Relaxed surfaces of Y4O (C2/c)

Miller indices refer to the conventional cell with roughly a = 11.7 Å, b = 5.2 Å, c = 10.4 Å, beta = 116.7°. A slab's termination, or an adsorbate's site, needn't be the most stable one. Unless it was free, the lattice is the bulk crystal's, which may come from another functional.

A (112) slab (8 O and 32 Y atoms, net moment 8.5 μB), relaxed in r2SCAN+rVV10:
40
Lattice="6.4295 0 0 -0.1102 14.8121 0 0 0 25.9301" pbc="T T F"
O 1.582 12.149 7.685
Y 2.57 13.888 8.437
Y 5.911 4.745 8.525
Y 2.574 10.397 8.45
Y 6.018 12.127 8.491
Y 5.908 1.077 8.568
Y 2.716 2.871 8.559
Y 2.659 6.606 8.604
Y 5.855 8.425 8.56
O 0.529 6.598 8.825
O 5.936 1.014 10.705
Y 0.503 6.614 11.321
Y 3.871 1.028 11.431
Y 0.526 2.847 11.388
Y 0.478 14.053 11.405
Y 3.778 4.76 11.487
Y 3.756 8.511 11.486
Y 0.426 10.291 11.485
Y 3.761 12.082 11.473
O 4.795 10.301 12.237
O 3.756 4.756 13.693
Y 1.696 4.766 14.445
Y 4.795 6.545 14.444
Y 4.773 10.297 14.443
Y 1.644 1.004 14.525
Y 4.791 2.975 14.457
Y 1.596 12.21 14.542
Y 4.681 14.028 14.499
Y 1.619 8.443 14.609
O 2.615 14.043 15.225
O 1.593 8.458 17.105
Y 5.892 8.451 17.326
Y 2.534 2.93 17.439
Y 2.697 6.632 17.37
Y 2.64 10.312 17.405
Y 5.835 12.186 17.371
Y 2.643 13.98 17.362
Y 5.981 1.169 17.493
Y 5.978 4.66 17.48
O 0.54 2.908 18.245

A (31-2) slab (8 O and 32 Y atoms, net moment 10.2 μB), relaxed in r2SCAN+rVV10:
40
Lattice="9.7747 0 0 -1.3804 9.7454 0 0 0 25.8607" pbc="T T F"
O 7.301 1.438 7.643
Y 5.334 1.846 8.4
Y 8.62 2.954 8.404
Y 6.608 9.287 8.373
Y 1.769 0.627 8.533
Y 2.44 4.281 8.519
Y -0.342 6.732 8.475
Y 5.859 5.528 8.551
Y 3.121 7.893 8.567
O 1.036 8.34 8.779
O 5.929 5.521 10.688
Y 1.029 8.318 11.28
Y 9.463 1.079 11.411
Y 3.044 2.257 11.431
Y 6.582 3.548 11.378
Y 0.366 4.599 11.41
Y 3.864 5.897 11.407
Y 7.275 7.102 11.379
Y 4.499 9.566 11.483
O 1.011 2.635 12.186
O 4.502 9.584 13.675
Y 3.85 0.217 14.429
Y 7.206 1.395 14.45
Y 1.014 2.654 14.378
Y 8.013 5.118 14.482
Y 1.649 6.323 14.454
Y 5.148 7.621 14.451
Y -1.069 8.672 14.482
Y 4.484 3.902 14.581
O -0.416 6.699 15.173
O 4.477 3.879 17.081
Y 5.125 1.847 17.328
Y 2.392 4.326 17.294
Y -0.346 6.691 17.31
Y 3.073 7.938 17.342
Y 5.855 5.487 17.386
Y 1.559 0.628 17.46
Y 8.679 2.933 17.487
Y 6.668 9.266 17.457
O 9.367 1.036 18.218

A (111) slab (6 O and 24 Y atoms, net moment 4.5 μB), relaxed in r2SCAN+rVV10 with the first 10 atoms held:
30
Lattice="6.4295 0 0 2.0494 11.4847 0 0 0 26.3963" pbc="T T F"
Y 3.768 1.744 11.555
Y 6.943 3.592 11.923
Y 3.768 5.406 12.541
Y 6.833 7.145 12.988
Y 3.732 8.864 13.474
O 3.775 1.183 13.67
O 4.776 6.956 13.713
Y 6.869 10.76 13.909
Y 1.718 0.994 14.395
Y 4.783 2.733 14.841
Y 7.905 10.543 7.776
Y 2.694 0.802 8.355
Y 5.919 2.471 8.74
Y 2.641 4.302 9.282
O 6.939 4.216 9.541
Y 5.877 6.066 9.637
O 7.987 9.734 9.673
Y 2.578 7.895 10.212
Y 5.915 9.725 10.565
Y 2.551 11.408 10.936
Y 1.676 4.516 15.507
Y 4.798 6.335 15.798
Y 1.557 8.169 16.512
Y 4.568 9.853 16.918
Y 5.968 0.126 17.324
O 2.551 9.731 17.604
Y 2.712 2.075 17.746
Y 5.917 3.716 18.016
O 1.63 3.951 18.088
Y 2.881 5.529 18.62
